Relaxed structures from a DFT study of interstitial O in a stack of amorphous Al2O3 between TaN(001) electrodes with 4.8 more O per nm²

They can include metastable forms and reference structures, such as a clean host or a free molecule. Learned potentials proposed many of the starting structures, and made any amorphous part.

A periodic cell (Al74N65O124Ta65), relaxed in r2SCAN:
328
Lattice="11.2093 0 0 0 11.2093 0 0.498 0.6534 28.3626" pbc="T T T"
N 8.278 6.142 0.029
N 5.518 7.928 0.001
N 9.902 8.825 0.024
N 0.65 0.158 0.094
Ta 2.854 0.559 0.107
N 9.172 1.954 0.132
N 2.342 2.773 0.1
N 6.647 3.664 0.085
N 10.817 4.522 0.086
N 3.871 5.368 0.06
Ta 7.699 8.361 0.096
Ta 0.949 9.141 0.11
N 3.107 9.63 0.073
Ta 5.276 10.133 0.109
N 7.486 10.601 0.094
Ta 9.674 10.976 0.207
N 4.546 3.129 2.024
N 5.945 5.824 1.985
Ta 1.282 7.217 2.003
Ta 4.878 0.919 2.127
N 0.287 2.342 2.1
N 1.721 5.04 2.089
Ta 5.801 7.94 2.133
Ta 0.352 0.215 2.212
N 2.632 0.677 2.24
N 7.046 1.523 2.213
Ta 8.129 6.252 2.216
N 10.36 6.646 2.232
N 3.515 7.486 2.222
Ta 10.095 8.892 2.186
Ta 7.226 10.463 2.212
Ta 9.292 1.921 2.306
Ta 2.392 2.913 2.295
Ta 6.546 3.799 2.276
N 8.711 4.083 2.263
Ta 10.891 4.382 2.292
Ta 3.864 5.261 2.252
Ta 3.045 9.628 2.255
N 7.986 8.417 2.386
N 0.961 9.365 2.42
N 5.132 9.959 2.449
N 9.385 10.96 2.41
Ta 6.208 5.777 4.241
Ta 2.694 0.765 4.327
Ta 11.184 2.305 4.312
Ta 4.262 3.249 4.255
Ta 1.857 4.867 4.336
N 1.387 7.002 4.272
N 6.436 3.527 4.422
N 10.783 4.522 4.419
N 4.009 5.489 4.394
N 8.365 6.379 4.449
N 5.58 7.882 4.365
N 9.982 8.873 4.44
N 3.153 9.85 4.432
N 7.524 10.484 4.386
N 0.616 0.137 4.475
N 4.799 1.065 4.459
Ta 6.932 1.333 4.483
N 8.976 2.061 4.467
Ta 3.416 7.643 4.496
Ta 9.651 11.1 4.54
N 2.099 2.766 4.582
Ta 8.537 4.232 4.572
Ta 10.509 6.737 4.628
Ta 7.688 8.396 4.558
Ta 1.038 9.159 4.627
Ta 5.318 10.071 4.658
N 4.462 3.227 6.449
N 6.003 5.867 6.509
N 7.036 1.585 6.594
Ta 9.261 1.772 6.638
N 11.304 2.488 6.581
Ta 6.623 3.819 6.572
Ta 10.819 4.665 6.567
N 1.723 5.026 6.567
Ta 3.869 5.228 6.558
Ta 1.258 7.165 6.613
Ta 5.633 8.029 6.619
Ta 10.109 8.771 6.628
Ta 2.98 9.585 6.596
Ta 7.176 10.559 6.585
N 9.37 10.798 6.646
Ta 0.337 0.279 6.686
N 2.602 0.632 6.661
N 8.785 3.966 6.723
Ta 8.139 6.125 6.651
Ta 4.827 1.166 6.83
Ta 2.253 2.853 6.792
N 3.462 7.452 6.752
N 7.842 8.388 6.766
N 10.268 6.693 6.868
N 0.899 9.374 6.858
N 5.036 10.168 6.882
N 3.956 5.347 8.599
N 10.835 4.538 8.737
N 2.996 9.673 8.748
N 7.315 10.559 8.74
Ta 6.792 1.494 8.766
N 9.076 1.936 8.758
Ta 4.32 3.172 8.77
N 6.458 3.751 8.787
Ta 1.801 4.785 8.78
N 1.389 7.07 8.827
N 9.955 8.833 8.808
Ta 9.642 11.079 8.755
Ta 11.298 2.409 8.933
Ta 8.606 4.11 8.9
N 8.106 6.22 8.9
N 5.667 7.832 8.914
N 0.487 11.4 8.893
Ta 2.493 0.715 8.982
N 4.675 0.949 9.024
N 2.196 2.752 9.033
Ta 7.746 8.369 9.028
Ta 5.202 10.002 8.993
Ta 10.44 6.709 9.089
Ta 3.576 7.541 9.236
Ta 0.891 9.157 9.154
Ta 5.931 5.673 9.622
O 8.9 3.984 10.736
O 4.381 6.28 10.704
O 6.618 1.379 10.782
O 11.247 2.319 10.81
O 4.217 2.97 10.846
O 7.984 8.758 10.832
O 2.736 0.684 10.91
O 1.827 4.879 10.881
O 10.577 6.437 10.928
O 0.776 9.296 10.939
O 4.986 10.321 10.941
O 9.672 11.149 10.865
Al 4.701 1.093 11.028
O 3.253 8.265 10.958
O 6.48 5.098 11.252
Al 2.901 3.712 11.804
Al 8.9 9.866 11.837
Al 10.645 1.078 11.865
Al 0.688 5.84 11.917
Al 7.707 1.545 12.152
Al 3.424 6.74 12.178
Al 4.106 9.395 12.249
Al 9.63 3.886 12.306
O 9.359 2.131 12.597
O 1.596 7.185 12.618
Al 0.961 9.055 12.723
Al 2.458 0.723 12.808
O 4.395 1.057 12.783
O 10.175 9.173 12.818
O 7.925 11.083 12.786
O 2.082 2.617 12.93
O 11.214 4.506 12.936
Al 6.763 4.562 12.882
O 3.455 5.038 12.892
O 2.568 9.993 12.874
O 0.555 0.353 13.024
O 6.661 2.76 12.961
O 4.519 7.788 13.025
O 7.085 7.102 13.203
O 8.49 4.829 13.26
Al 5.444 1.887 13.922
Al 6.007 8.303 13.878
O 5.144 9.918 13.876
Al 8.443 6.435 14.01
Al 0.798 3.548 14.296
O 5.765 4.872 14.294
Al 3.983 4.559 14.537
O 10.044 7.061 14.459
Al 9.956 8.95 14.585
O 7.94 9.122 14.562
O 0.604 9.219 14.649
Al 7.937 10.952 14.574
O 2.69 0.449 14.782
O 6.637 0.959 14.873
O 4.282 2.758 14.886
Al 0.398 11.49 14.894
O 9.733 11.055 14.98
O 0.785 2.011 15.117
Al 3.902 10.361 15.096
O 2.282 4.116 15.206
Al 2.64 2.156 15.525
O 10.646 4.203 15.556
Al 6.039 6.021 15.61
O 4.029 6.104 15.633
O 7.819 6.252 15.625
Al 10.788 5.957 15.671
O 5.841 7.897 15.669
O 1.268 6.5 15.8
O 3.154 8.859 15.788
Al 1.489 8.297 15.886
Al 7.679 8.751 16.321
O 9.61 9.001 16.485
Al 6.324 0.658 16.606
O 7.659 10.626 16.591
O 4.783 10.985 16.579
Al 2.563 5.328 16.657
Al 4.249 7.743 16.65
O 0.371 11.11 16.692
Al 9.711 10.988 16.913
Al 9.739 3.423 16.951
O 8.125 4.055 17.066
O 9.935 6.309 17.173
O 9.64 1.676 17.251
O 2.553 1.85 17.281
O 6.103 5.474 17.289
O 3.975 4.236 17.366
Al 8.089 5.897 17.476
O 0.852 8.361 17.541
O 6.281 2.027 17.563
O 7.596 7.688 17.7
Al 10.341 7.923 17.72
Al 6.527 3.69 17.816
O 1.548 4.305 17.778
Al 1.549 0.474 17.905
O 3.158 6.822 17.89
O 4.963 8.768 18.01
Al 4.296 10.42 18.258
Al 2.978 3.242 18.437
O 2.6 10.415 18.381
O 10.199 3.874 18.674
Al 4.666 5.352 18.682
O 9.593 10.892 18.773
Al 1.849 7.655 18.873
Al 6.351 8.065 18.883
Al 10.004 1.44 18.991
Al 0.493 4.707 19.058
O 0.562 1.285 19.239
O 8.085 5.486 19.275
O 9.882 8.216 19.326
O 5.843 4.127 19.396
O 0.597 6.42 19.351
O 5.598 6.683 19.581
O 3.316 4.648 19.714
O 7.259 9.306 19.662
O 5.105 11.155 19.655
O 3.093 1.999 19.887
Al 9.009 9.664 20.015
Al 9.024 4.236 20.163
O 9.222 2.297 20.365
O 0.937 3.783 20.525
Al 6.606 5.463 20.513
O 1.568 8.403 20.453
Al 1.449 2.079 20.557
Al 11.036 7.628 20.598
Al 6.452 10.507 20.741
Al 4.375 1.155 20.99
O 8.181 10.965 21.081
O 10.069 5.312 21.266
O 7.611 4.23 21.372
Al 3.671 4.351 21.385
O 9.997 9.013 21.489
Al 8.717 1.267 21.712
O 4.977 5.495 21.714
O 5.922 0.658 21.833
O 7.693 6.832 21.81
O 5.876 9.141 21.847
Al 0.604 4.903 21.964
O 3.534 11.051 21.978
O 4.241 2.785 22.07
O 0.574 6.822 22.093
O 1.381 1.429 22.17
Al 1.75 8.181 22.316
O 2.357 4.928 22.529
O 10.154 0.598 22.552
Al 9.087 6.096 22.582
O 3.527 8.144 22.592
O 1.075 9.846 22.669
Al 10.519 10.065 22.747
Al 6.884 8.009 22.813
Al 4.464 9.725 22.794
O 7.721 2.055 22.948
Al 4.379 6.604 22.928
O 11.149 3.558 22.977
Al 7.449 3.783 23.035
Al 2.11 11.218 23.005
Al 11.189 1.85 23.311
Al 6.507 0.777 23.51
O 8.774 4.73 23.698
Al 4.545 3.03 23.825
O 5.835 7.018 23.815
O 9.794 7.149 23.883
O 5.99 4.114 23.959
O 7.802 8.831 24.041
O 5.607 10.335 24.072
O 1.581 7.834 24.328
O 5.14 1.513 24.422
O 3.881 5.712 24.376
O 3.174 10.321 24.363
O 1.07 0.81 24.537
O 2.887 3.173 24.547
Al 2.305 4.91 24.486
O 10.334 9.772 24.496
O 9.986 2.306 24.641
Al 10.23 4.086 24.554
O 0.485 5.243 24.593
Al 11.339 6.938 24.748
O 7.785 11.426 24.681
Al 5.553 5.551 25.05
Al 9.22 8.415 25.09
Al 2.488 8.941 25.343
Al 6.996 9.924 25.273
Al 4.511 11.297 25.328
Al 8.871 1.305 25.522
Al 2.08 1.994 25.561
Al 11.305 10.778 25.566
O 9.551 4.568 26.228
O 10.581 7.568 26.245
O 5.008 4.194 26.32
O 2.277 5.355 26.308
O 6.527 6.34 26.314
O 3.802 8.333 26.307
O 3.3 1.03 26.365
O 0.865 2.832 26.45
O 8.178 9.104 26.417
O 1.349 9.869 26.363
O 7.748 2.222 26.478
O 5.754 10.664 26.457
O 10.099 11.626 26.484
Ta 9.301 4.661 27.995
Ta 4.926 3.893 28.099
Ta 2.259 5.531 28.084
Ta 6.69 6.513 28.14
N 1.789 7.626 28.129
N 5.391 1.769 28.241
Ta 3.868 8.166 28.197
Ta 7.427 2.124 28.295
Ta 0.57 2.972 28.302
Ta 10.908 7.465 28.294

A periodic cell (Al74N65O124Ta65), relaxed in r2SCAN:
328
Lattice="11.2093 0 0 0 11.2093 0 0.498 0.6534 28.3626" pbc="T T T"
Ta 7.761 8.312 0.046
N 0.673 0.14 0.086
Ta 2.868 0.564 0.109
N 9.173 1.93 0.123
N 2.352 2.74 0.103
N 6.649 3.651 0.111
N 10.845 4.489 0.09
N 3.911 5.339 0.078
N 8.291 6.122 0.055
N 5.59 7.931 0.072
Ta 0.979 9.126 0.108
N 3.13 9.62 0.092
Ta 5.294 10.134 0.13
N 7.499 10.55 0.103
Ta 9.683 10.976 0.205
N 4.555 3.099 2.038
N 5.977 5.839 2.038
Ta 1.293 7.19 2.025
Ta 4.871 0.911 2.103
N 0.283 2.345 2.087
N 1.748 5.001 2.091
Ta 0.363 0.216 2.205
N 7.046 1.474 2.233
N 10.361 6.589 2.166
N 3.547 7.424 2.179
Ta 5.787 7.985 2.225
N 8.008 8.361 2.192
Ta 10.145 8.842 2.155
Ta 7.234 10.425 2.227
N 2.643 0.619 2.259
Ta 9.3 1.855 2.306
Ta 2.405 2.862 2.305
Ta 6.561 3.772 2.309
N 8.741 4.022 2.267
Ta 10.915 4.366 2.304
Ta 3.896 5.222 2.271
Ta 8.157 6.166 2.283
Ta 3.025 9.55 2.273
N 0.962 9.353 2.421
N 9.404 10.883 2.418
N 5.096 9.988 2.456
N 1.361 6.926 4.245
Ta 11.201 2.231 4.303
Ta 4.276 3.192 4.268
Ta 1.862 4.796 4.337
Ta 6.206 5.712 4.302
Ta 7.705 8.335 4.304
Ta 2.698 0.709 4.363
N 4.808 1.009 4.437
Ta 3.364 7.568 4.389
N 5.569 7.842 4.448
N 9.959 8.814 4.416
N 7.54 10.446 4.39
Ta 6.925 1.297 4.496
N 8.993 2.003 4.453
N 6.454 3.473 4.473
Ta 8.552 4.176 4.519
N 10.803 4.431 4.459
N 4.004 5.421 4.458
Ta 10.492 6.672 4.5
N 3.144 9.772 4.47
N 0.627 11.283 4.453
N 2.114 2.712 4.575
N 8.335 6.315 4.559
Ta 0.984 9.109 4.611
Ta 9.65 11.042 4.573
Ta 5.337 10.042 4.671
N 4.497 3.171 6.461
Ta 0.352 0.187 6.649
N 7.036 1.514 6.58
Ta 9.29 1.698 6.602
N 0.12 2.393 6.589
Ta 6.641 3.774 6.633
Ta 10.728 4.627 6.617
N 1.708 4.952 6.565
Ta 3.909 5.168 6.641
N 6.044 5.829 6.6
Ta 1.323 7.13 6.551
N 3.534 7.412 6.615
N 7.886 8.301 6.567
Ta 10.12 8.643 6.622
Ta 2.931 9.522 6.618
Ta 7.209 10.48 6.58
N 2.595 0.559 6.668
N 8.771 3.858 6.672
Ta 5.659 8.005 6.687
N 9.378 10.719 6.691
Ta 4.806 1.121 6.78
Ta 2.281 2.812 6.787
Ta 8.243 6.062 6.775
N 10.357 6.632 6.756
N 0.877 9.278 6.928
N 4.991 10.142 6.854
N 1.597 6.97 8.589
Ta 6.776 1.42 8.737
N 9.071 1.874 8.716
N 10.821 4.372 8.736
Ta 7.563 8.522 8.683
Ta 4.243 3.194 8.754
N 6.393 3.571 8.801
Ta 1.626 4.788 8.79
N 4.032 5.327 8.786
N 9.954 8.806 8.82
N 2.936 9.514 8.799
N 7.318 10.584 8.774
Ta 9.683 11.084 8.766
N 0.476 11.331 8.839
Ta 8.558 4.008 8.858
Ta 3.63 7.43 8.934
Ta 2.448 0.677 8.959
N 4.647 0.945 8.974
Ta 11.31 2.316 8.962
N 2.149 2.752 9.024
N 8.265 6.292 8.969
N 5.685 7.771 8.968
Ta 5.139 9.931 8.98
Ta 0.869 8.789 9.287
Ta 6.155 5.578 9.36
Ta 9.419 7.248 10.3
O 11.329 7.281 10.47
O 6.554 1.386 10.742
O 3.37 7.299 10.749
O 11.27 2.304 10.819
O 4.137 3.01 10.842
O 2.76 0.686 10.887
O 8.492 3.521 10.854
O 1.668 4.911 10.862
O 8.212 8.66 10.88
O 0.956 9.533 10.947
O 4.979 10.233 10.925
O 9.715 11.223 10.862
Al 4.676 1.159 10.98
O 6.193 5.34 11.16
O 9.859 5.786 11.492
Al 2.782 3.764 11.765
Al 0.503 5.982 11.83
Al 8.873 10.021 11.844
Al 10.645 1.149 11.948
Al 7.811 1.94 11.9
Al 9.598 4.069 12.244
Al 3.221 6.854 12.422
Al 4.285 9.65 12.444
O 4.426 0.975 12.747
O 9.461 2.244 12.716
O 1.477 7.297 12.72
Al 0.954 9.223 12.722
O 7.929 11.269 12.701
Al 2.472 0.751 12.774
O 6.569 2.862 12.844
Al 6.667 4.655 12.768
O 3.401 5.113 12.837
O 10.148 9.22 12.78
O 2.109 2.597 12.901
O 4.526 7.914 12.939
O 2.639 10.008 12.862
O 11.256 4.554 13.005
O 0.582 11.508 13.022
O 7.128 7.172 13.161
O 8.356 4.805 13.297
Al 5.464 1.912 13.841
Al 6.05 8.329 13.902
Al 8.415 6.408 14.017
O 5.201 9.972 13.993
O 5.696 4.978 14.209
Al 0.719 3.596 14.341
Al 3.945 4.578 14.484
O 9.994 7.109 14.46
Al 7.945 11.092 14.467
Al 9.925 8.997 14.564
O 7.884 9.237 14.551
O 0.579 9.303 14.653
O 2.702 0.469 14.783
O 4.279 2.786 14.802
O 6.641 1.047 14.871
Al 0.397 11.501 14.901
O 9.72 11.102 14.957
O 0.779 2.026 15.09
O 2.267 4.13 15.192
Al 3.906 10.415 15.184
Al 2.633 2.192 15.483
O 10.624 4.242 15.603
Al 6.003 6.026 15.601
O 3.977 6.122 15.606
O 7.778 6.239 15.616
O 5.799 7.889 15.645
Al 10.766 6 15.659
O 1.247 6.538 15.791
O 3.14 8.891 15.786
Al 1.465 8.335 15.869
Al 7.693 8.882 16.336
O 9.595 9.054 16.466
Al 6.338 0.73 16.603
Al 2.551 5.345 16.642
Al 4.232 7.763 16.647
O 7.676 10.715 16.64
O 4.804 11.038 16.615
O 0.347 11.154 16.698
Al 9.68 11.051 16.908
Al 9.708 3.468 16.974
O 8.096 4.097 17.093
O 9.907 6.364 17.157
O 9.624 1.721 17.266
O 2.551 1.886 17.252
O 6.069 5.524 17.292
O 3.973 4.266 17.365
Al 8.067 5.947 17.465
O 0.839 8.398 17.529
O 6.249 2.079 17.581
O 7.577 7.75 17.661
Al 10.325 7.971 17.707
Al 6.497 3.739 17.829
O 1.544 4.329 17.774
Al 1.545 0.518 17.891
O 3.151 6.846 17.886
O 4.952 8.799 17.996
Al 4.3 10.455 18.276
Al 2.978 3.264 18.426
O 2.601 10.458 18.358
O 10.189 3.925 18.683
Al 4.645 5.397 18.691
O 9.596 10.923 18.778
Al 1.837 7.683 18.858
Al 6.344 8.1 18.869
Al 10.005 1.465 19
Al 0.497 4.733 19.059
O 0.566 1.324 19.233
O 8.074 5.546 19.276
O 0.591 6.447 19.339
O 9.879 8.245 19.32
O 5.83 4.179 19.409
O 5.587 6.729 19.586
O 3.304 4.676 19.717
O 7.258 9.33 19.662
O 5.105 11.175 19.673
O 3.099 2.024 19.881
Al 9.012 9.691 20.015
Al 9.018 4.282 20.155
O 9.225 2.326 20.368
O 1.568 8.427 20.441
O 0.938 3.808 20.526
Al 6.601 5.509 20.518
Al 1.457 2.106 20.557
Al 11.034 7.644 20.593
Al 6.457 10.526 20.752
Al 4.383 1.179 20.997
O 8.187 10.984 21.089
O 10.072 5.347 21.262
O 7.614 4.265 21.37
Al 3.678 4.372 21.385
O 10.003 9.029 21.488
Al 8.728 1.29 21.712
O 4.978 5.522 21.719
O 5.932 0.682 21.839
O 7.686 6.851 21.815
O 5.881 9.16 21.853
Al 0.612 4.922 21.967
O 3.544 11.074 21.985
O 4.251 2.804 22.07
O 0.595 6.838 22.085
O 1.391 1.449 22.168
Al 1.763 8.199 22.3
O 10.166 0.615 22.549
O 2.365 4.936 22.539
Al 9.083 6.108 22.579
O 3.537 8.159 22.591
O 1.089 9.86 22.663
Al 10.535 10.083 22.739
Al 6.879 8.023 22.82
Al 4.469 9.744 22.803
O 7.732 2.076 22.949
Al 4.38 6.617 22.945
O 11.148 3.578 22.974
Al 7.454 3.802 23.031
Al 2.118 11.236 23.008
Al 11.2 1.868 23.312
Al 6.524 0.794 23.513
O 8.778 4.747 23.703
Al 4.559 3.04 23.828
O 5.837 7.033 23.833
O 9.813 7.158 23.867
O 5.998 4.13 23.959
O 7.81 8.833 24.046
O 5.627 10.351 24.07
O 1.6 7.84 24.328
O 5.159 1.525 24.43
O 3.888 5.719 24.39
O 3.199 10.32 24.363
O 1.087 0.811 24.532
O 2.9 3.172 24.548
Al 2.315 4.91 24.499
O 10.353 9.777 24.488
O 9.999 2.318 24.642
Al 10.234 4.099 24.561
O 0.497 5.248 24.603
Al 11.358 6.944 24.734
O 7.807 11.431 24.675
Al 5.559 5.555 25.068
Al 9.243 8.42 25.065
Al 2.517 8.938 25.344
Al 7.01 9.937 25.269
Al 4.536 11.302 25.336
Al 8.89 1.31 25.523
Al 2.1 1.99 25.562
Al 11.327 10.774 25.567
O 9.556 4.567 26.241
O 10.587 7.562 26.233
O 5.029 4.185 26.323
O 2.299 5.333 26.324
O 6.531 6.342 26.345
O 3.822 8.318 26.32
O 3.317 1.025 26.366
O 0.875 2.824 26.439
O 8.213 9.105 26.41
O 1.374 9.861 26.36
O 7.757 2.202 26.488
O 5.772 10.643 26.462
O 10.115 11.623 26.474
Ta 9.328 4.631 28.016
Ta 4.957 3.854 28.1
Ta 2.292 5.499 28.104
N 5.407 1.748 28.216
Ta 6.689 6.508 28.169
N 1.805 7.597 28.151
Ta 3.874 8.147 28.209
Ta 7.439 2.102 28.307
Ta 0.57 2.932 28.29
Ta 10.916 7.457 28.275
N 10.439 9.48 28.357

A periodic cell (Al74N65O124Ta65), relaxed in r2SCAN:
328
Lattice="11.2093 0 0 0 11.2093 0 0.498 0.6534 28.3626" pbc="T T T"
N 9.926 8.864 0.024
N 0.628 0.157 0.092
Ta 2.812 0.586 0.111
N 9.128 1.954 0.119
N 2.306 2.778 0.118
N 6.59 3.662 0.121
N 10.792 4.514 0.104
N 3.897 5.346 0.103
N 5.56 7.934 0.066
Ta 7.791 8.29 0.055
N 3.101 9.635 0.129
Ta 5.256 10.161 0.128
Ta 0.949 9.129 0.155
N 7.429 10.556 0.181
Ta 9.651 11.031 0.208
N 4.517 3.119 2.045
Ta 8.242 6.315 1.992
Ta 4.865 0.94 2.147
N 0.255 2.386 2.114
N 6.028 5.884 2.132
Ta 1.247 7.225 2.106
Ta 0.322 0.261 2.209
N 2.62 0.621 2.228
N 7.028 1.537 2.234
N 1.685 4.998 2.186
N 3.506 7.425 2.192
Ta 5.752 8.009 2.203
Ta 10.03 8.828 2.177
Ta 9.254 1.922 2.309
Ta 2.378 2.889 2.307
Ta 6.509 3.799 2.315
N 8.649 4.096 2.252
Ta 10.779 4.386 2.288
Ta 3.878 5.247 2.298
N 10.379 6.63 2.288
Ta 2.91 9.503 2.292
Ta 7.191 10.498 2.307
N 7.904 8.442 2.359
N 0.823 9.39 2.441
N 5.014 9.994 2.369
N 9.389 10.923 2.409
Ta 2.626 0.769 4.322
Ta 11.147 2.305 4.328
Ta 4.213 3.254 4.276
N 8.225 6.366 4.258
N 1.248 6.965 4.34
N 6.405 3.49 4.439
N 10.774 4.509 4.446
Ta 1.876 4.898 4.437
Ta 6.145 5.731 4.381
Ta 3.341 7.617 4.432
N 9.948 8.863 4.438
N 3.134 9.842 4.446
N 7.577 10.494 4.437
N 0.584 0.135 4.478
N 4.738 1.086 4.463
Ta 6.879 1.31 4.479
N 8.922 2.062 4.47
Ta 8.517 4.234 4.538
N 3.984 5.49 4.49
N 5.535 7.912 4.481
Ta 7.66 8.405 4.529
Ta 5.327 10.137 4.518
Ta 9.638 11.145 4.549
N 2.048 2.791 4.581
Ta 10.325 6.683 4.638
Ta 0.985 9.156 4.632
N 4.443 3.218 6.468
Ta 6.562 3.825 6.538
N 6.985 1.521 6.596
N 11.298 2.467 6.613
Ta 10.662 4.527 6.633
N 1.641 5.052 6.616
N 6.031 5.867 6.62
Ta 8.246 6.212 6.575
Ta 1.236 7.22 6.586
Ta 10.043 8.71 6.627
Ta 2.921 9.584 6.595
Ta 7.167 10.468 6.57
Ta 0.306 0.311 6.689
N 2.577 0.644 6.66
Ta 9.188 1.819 6.654
Ta 3.854 5.223 6.671
N 3.447 7.438 6.655
N 4.991 10.215 6.7
N 9.371 10.812 6.652
Ta 4.789 1.175 6.815
Ta 2.249 2.899 6.791
N 8.634 4 6.838
Ta 5.606 8.053 6.785
N 7.84 8.366 6.769
N 10.374 6.616 6.891
N 0.827 9.398 6.85
N 6.446 3.705 8.745
N 7.309 10.557 8.723
Ta 6.784 1.466 8.772
N 9.043 1.953 8.763
Ta 4.293 3.188 8.781
N 10.66 4.47 8.833
Ta 1.729 4.809 8.817
N 3.962 5.366 8.802
N 8.204 6.257 8.751
N 1.31 7.072 8.775
N 9.929 8.821 8.819
N 2.967 9.652 8.775
Ta 9.635 11.1 8.769
Ta 3.508 7.526 8.939
Ta 5.153 9.92 8.898
N 0.477 11.399 8.882
Ta 2.486 0.698 8.985
N 4.664 0.924 8.983
Ta 11.266 2.386 8.998
N 2.159 2.746 9.01
Ta 10.374 6.671 9.124
N 5.68 7.749 9.074
Ta 7.713 8.444 9.057
Ta 0.86 9.138 9.146
Ta 8.493 4.026 9.326
Ta 6.125 5.718 9.526
O 6.61 1.356 10.749
O 4.187 2.946 10.831
O 7.507 5.05 10.784
O 3.299 7.39 10.768
O 2.751 0.672 10.891
O 11.299 2.255 10.858
O 1.762 4.845 10.887
O 10.561 6.364 10.934
O 7.974 8.817 10.861
O 0.835 9.291 10.923
O 4.966 10.252 10.903
O 9.705 11.209 10.877
Al 4.729 1.042 10.991
O 8.818 3.137 11.032
O 5.387 5.63 11.325
Al 2.837 3.662 11.78
Al 8.886 9.948 11.842
Al 10.708 1.047 11.978
Al 7.86 1.768 12.009
Al 0.728 5.903 11.991
Al 4.012 6.49 12.078
Al 4.3 9.529 12.391
Al 9.687 3.744 12.514
Al 6.765 4.851 12.55
Al 0.983 9.061 12.727
O 7.93 11.215 12.72
Al 2.518 0.678 12.808
O 4.468 1.012 12.751
O 6.682 2.916 12.8
O 1.334 7.307 12.769
O 10.15 9.24 12.822
O 2.663 9.944 12.797
O 2.114 2.547 12.929
O 3.373 5.018 12.868
O 4.729 7.86 12.857
O 9.576 2.027 12.981
O 11.265 4.489 12.984
O 0.656 11.451 13.033
O 7.184 7.039 13.129
O 8.526 4.839 13.19
Al 5.543 1.976 13.8
Al 6.185 8.316 13.863
O 5.226 9.922 13.945
Al 8.518 6.385 14.005
O 5.75 4.989 14.101
Al 0.809 3.514 14.342
Al 4.009 4.548 14.483
O 10.063 7.095 14.494
O 7.877 9.173 14.519
Al 7.97 11.048 14.493
Al 9.984 8.984 14.577
O 0.626 9.298 14.682
O 2.77 0.418 14.768
O 6.684 1.054 14.841
O 4.349 2.772 14.818
Al 0.443 11.426 14.904
O 9.75 11.036 14.971
O 0.842 1.957 15.116
O 2.32 4.073 15.201
Al 3.97 10.359 15.152
Al 2.706 2.134 15.494
Al 6.07 5.98 15.542
O 10.667 4.193 15.572
O 4.04 6.065 15.605
O 7.846 6.178 15.589
O 5.867 7.847 15.609
Al 10.821 5.956 15.67
O 1.304 6.473 15.8
Al 1.523 8.274 15.837
O 3.196 8.837 15.766
Al 7.698 8.833 16.316
O 9.601 9.016 16.466
Al 6.354 0.718 16.566
Al 2.595 5.294 16.635
Al 4.293 7.705 16.613
O 7.683 10.681 16.579
O 4.838 11.002 16.594
O 0.374 11.114 16.714
Al 9.715 11.013 16.902
Al 9.743 3.429 16.962
O 8.13 4.052 17.086
O 9.95 6.314 17.162
O 9.652 1.685 17.255
O 2.603 1.833 17.262
O 6.111 5.488 17.251
O 4.011 4.219 17.369
Al 8.099 5.904 17.447
O 0.875 8.348 17.5
O 6.271 2.046 17.573
O 7.61 7.705 17.647
Al 10.356 7.935 17.69
Al 6.513 3.711 17.806
O 1.578 4.282 17.77
Al 1.576 0.473 17.897
O 3.201 6.802 17.881
O 4.999 8.762 17.962
Al 4.332 10.413 18.25
Al 3.009 3.222 18.428
O 2.633 10.406 18.354
O 10.22 3.889 18.674
Al 4.66 5.373 18.678
Al 1.872 7.654 18.841
O 9.601 10.897 18.768
Al 6.376 8.061 18.85
Al 10.023 1.437 18.991
Al 0.528 4.702 19.049
O 0.585 1.287 19.234
O 8.099 5.518 19.263
O 0.626 6.415 19.334
O 9.908 8.224 19.302
O 5.853 4.158 19.39
O 5.608 6.699 19.57
O 3.324 4.641 19.713
O 7.274 9.294 19.656
O 5.113 11.137 19.665
O 3.109 1.988 19.888
Al 9.025 9.664 20.002
Al 9.036 4.253 20.142
O 9.235 2.303 20.357
O 1.587 8.405 20.427
O 0.953 3.783 20.528
Al 6.62 5.482 20.497
Al 1.464 2.079 20.558
Al 11.057 7.623 20.574
Al 6.465 10.496 20.738
Al 4.383 1.145 20.991
O 8.187 10.966 21.072
O 10.082 5.323 21.255
O 7.623 4.243 21.358
Al 3.679 4.355 21.385
O 10.012 9.013 21.473
Al 8.717 1.273 21.7
O 4.98 5.505 21.714
O 5.927 0.651 21.834
O 7.69 6.833 21.801
O 5.884 9.141 21.849
Al 0.618 4.907 21.959
O 3.538 11.051 21.99
O 4.244 2.787 22.077
O 0.597 6.826 22.076
O 1.388 1.431 22.175
Al 1.762 8.189 22.289
O 10.156 0.601 22.539
O 2.369 4.932 22.539
Al 9.09 6.097 22.563
O 3.534 8.148 22.593
O 1.082 9.846 22.659
Al 10.526 10.068 22.733
Al 6.883 8.003 22.811
Al 4.472 9.725 22.79
O 7.715 2.063 22.938
Al 4.375 6.602 22.934
O 11.158 3.564 22.977
Al 7.443 3.795 23.021
Al 2.111 11.219 23.013
Al 11.187 1.851 23.305
Al 6.502 0.787 23.508
O 8.775 4.737 23.686
Al 4.539 3.038 23.833
O 5.835 7.017 23.821
O 9.802 7.159 23.85
O 5.99 4.119 23.967
O 7.796 8.835 24.035
O 5.599 10.336 24.079
O 1.584 7.836 24.329
O 5.133 1.517 24.427
O 3.876 5.723 24.393
O 3.167 10.323 24.382
O 1.061 0.81 24.544
Al 10.229 4.087 24.541
Al 2.301 4.925 24.507
O 10.334 9.784 24.486
O 9.977 2.305 24.629
O 2.881 3.185 24.566
O 0.486 5.247 24.605
Al 11.337 6.945 24.735
O 7.775 11.433 24.678
Al 5.546 5.556 25.062
Al 9.224 8.418 25.066
Al 6.993 9.929 25.27
Al 4.504 11.301 25.333
Al 2.466 8.95 25.351
Al 8.86 1.313 25.516
Al 2.066 1.998 25.564
Al 11.294 10.773 25.583
O 9.541 4.529 26.209
O 10.562 7.583 26.213
O 4.978 4.169 26.323
O 2.272 5.411 26.345
O 3.762 8.321 26.347
O 3.284 1.031 26.375
O 6.45 6.349 26.356
O 8.19 9.118 26.402
O 1.339 9.862 26.388
O 7.726 2.187 26.503
O 0.854 2.838 26.457
O 5.737 10.654 26.471
O 10.078 11.633 26.487
Ta 9.275 4.653 27.973
Ta 4.885 3.849 28.093
Ta 2.287 5.607 28.119
N 8.709 6.738 28.114
Ta 6.666 6.512 28.19
Ta 3.894 8.156 28.207
N 5.367 1.763 28.252
Ta 7.412 2.115 28.323
Ta 0.527 2.949 28.306
Ta 10.69 7.397 28.286
N 1.747 7.627 28.299
